Relaxed surfaces of Re5Si6Ga4 (P4/n)

Miller indices refer to the conventional cell with roughly a = 7.1 Å, c = 7.9 Å. A slab's termination, or an adsorbate's site, needn't be the most stable one. Unless it was free, the lattice is the bulk crystal's, which may come from another functional.

A (001) slab with C added as an adsorbate (1 C, 8 Ga, 10 Re and 12 Si atoms), relaxed in RPBE with the first 15 atoms held:
31
Lattice="7.2148 0 0 0 7.2148 0 0 0 21.2516" pbc="T T F"
Ga 4.731 0.355 5.931
Ga 6.091 3.252 5.931
Ga 3.252 4.731 5.931
Ga 0.355 6.091 5.931
Si 1.804 1.804 6.223
Re 6.881 1.095 7.552
Re 3.941 2.513 7.552
Re 1.095 3.941 7.552
Re 5.411 5.411 7.557
Re 2.513 6.881 7.552
Si 4.679 0.363 8.687
Si 1.804 1.804 8.744
Si 6.143 3.245 8.687
Si 3.245 4.679 8.687
Si 0.363 6.143 8.687
Si 5.379 5.435 10.015
Si 6.863 1.089 10.051
Si 1.099 3.948 10.073
Si 2.528 6.843 10.055
Si 3.958 2.541 10.151
Re 4.72 0.314 11.215
Re 1.788 1.798 11.234
Re 6.139 3.321 11.197
Re 3.263 4.726 11.243
Re 0.322 6.079 11.197
Ga 6.78 1.148 12.702
Si 5.148 5.497 12.722
Ga 2.505 6.916 12.715
C 6.807 4.727 12.753
Ga 1.351 3.838 12.99
Ga 4.11 2.691 13.563

A (001) slab with C added as an adsorbate (1 C, 8 Ga, 10 Re and 12 Si atoms), relaxed in RPBE with the first 15 atoms held:
31
Lattice="7.2148 0 0 0 7.2148 0 0 0 21.2516" pbc="T T F"
Ga 4.731 0.355 5.931
Ga 6.091 3.252 5.931
Ga 3.252 4.731 5.931
Ga 0.355 6.091 5.931
Si 1.804 1.804 6.223
Re 6.881 1.095 7.552
Re 3.941 2.513 7.552
Re 1.095 3.941 7.552
Re 5.411 5.411 7.557
Re 2.513 6.881 7.552
Si 4.679 0.363 8.687
Si 1.804 1.804 8.744
Si 6.143 3.245 8.687
Si 3.245 4.679 8.687
Si 0.363 6.143 8.687
Si 5.411 5.411 10.035
Si 6.855 1.073 10.057
Si 3.967 2.534 10.057
Si 1.06 3.91 10.102
Si 2.547 6.912 10.102
Re 4.731 0.336 11.192
Re 1.804 1.804 11.182
Re 6.092 3.272 11.192
Re 3.217 4.737 11.248
Re 0.39 6.085 11.248
Si 5.411 5.411 12.628
Ga 6.982 1.125 12.734
Ga 3.84 2.482 12.734
C 1.804 5.411 12.664
Ga 0.403 4.134 13.486
Ga 3.204 6.688 13.486

A (001) slab (8 Ga, 10 Re and 12 Si atoms), relaxed in RPBE with the first 15 atoms held:
30
Lattice="7.2148 0 0 0 7.2148 0 0 0 21.2516" pbc="T T F"
Ga 4.731 0.355 5.931
Ga 6.091 3.252 5.931
Ga 3.252 4.731 5.931
Ga 0.355 6.091 5.931
Si 1.804 1.804 6.223
Re 6.881 1.095 7.552
Re 3.941 2.513 7.552
Re 1.095 3.941 7.552
Re 5.411 5.411 7.557
Re 2.513 6.881 7.552
Si 4.679 0.363 8.687
Si 1.804 1.804 8.744
Si 6.143 3.245 8.687
Si 3.245 4.679 8.687
Si 0.363 6.143 8.687
Si 5.411 5.412 10.006
Si 6.852 1.072 10.064
Si 3.971 2.535 10.068
Si 1.072 3.97 10.063
Si 2.537 6.852 10.064
Re 4.703 0.332 11.2
Re 1.803 1.804 11.197
Re 6.121 3.274 11.199
Re 3.275 4.703 11.199
Re 0.333 6.119 11.198
Si 5.412 5.408 12.528
Ga 6.855 1.123 12.821
Ga 3.965 2.482 12.835
Ga 1.129 3.966 12.82
Ga 2.486 6.859 12.821

A (001) slab with O added as an adsorbate (8 Ga, 1 O, 10 Re and 12 Si atoms), relaxed in RPBE with the first 15 atoms held:
31
Lattice="7.2148 0 0 0 7.2148 0 0 0 21.2516" pbc="T T F"
Ga 4.731 0.355 5.931
Ga 6.091 3.252 5.931
Ga 3.252 4.731 5.931
Ga 0.355 6.091 5.931
Si 1.804 1.804 6.223
Re 6.881 1.095 7.552
Re 3.941 2.513 7.552
Re 1.095 3.941 7.552
Re 5.411 5.411 7.557
Re 2.513 6.881 7.552
Si 4.679 0.363 8.687
Si 1.804 1.804 8.744
Si 6.143 3.245 8.687
Si 3.245 4.679 8.687
Si 0.363 6.143 8.687
Si 5.411 5.411 10.022
Si 6.851 1.071 10.065
Si 3.971 2.536 10.065
Si 1.071 3.971 10.065
Si 2.537 6.851 10.065
Re 4.692 0.335 11.207
Re 1.804 1.804 11.184
Re 6.13 3.273 11.207
Re 3.273 4.692 11.207
Re 0.335 6.13 11.207
Si 5.411 5.411 12.651
Ga 6.864 1.098 12.804
Ga 3.958 2.509 12.804
Ga 1.098 3.958 12.805
Ga 2.51 6.864 12.804
O 5.41 5.416 14.221

A (001) slab with O added as an adsorbate (8 Ga, 1 O, 10 Re and 12 Si atoms), relaxed in RPBE with the first 15 atoms held:
31
Lattice="7.2148 0 0 0 7.2148 0 0 0 21.2516" pbc="T T F"
Ga 4.731 0.355 5.931
Ga 6.091 3.252 5.931
Ga 3.252 4.731 5.931
Ga 0.355 6.091 5.931
Si 1.804 1.804 6.223
Re 6.881 1.095 7.552
Re 3.941 2.513 7.552
Re 1.095 3.941 7.552
Re 5.411 5.411 7.557
Re 2.513 6.881 7.552
Si 4.679 0.363 8.687
Si 1.804 1.804 8.744
Si 6.143 3.245 8.687
Si 3.245 4.679 8.687
Si 0.363 6.143 8.687
Si 5.412 5.412 9.995
Si 6.853 1.086 10.085
Si 3.969 2.522 10.089
Si 1.071 3.96 10.065
Si 2.537 6.862 10.065
Re 4.698 0.321 11.222
Re 6.125 3.287 11.216
Re 3.282 4.712 11.159
Re 0.328 6.11 11.158
Re 1.801 1.804 11.251
Si 5.408 5.407 12.509
Ga 1.214 4.055 12.843
Ga 2.407 6.773 12.841
Ga 6.823 1.132 12.873
Ga 4.001 2.481 12.892
O 1.766 5.434 14.021
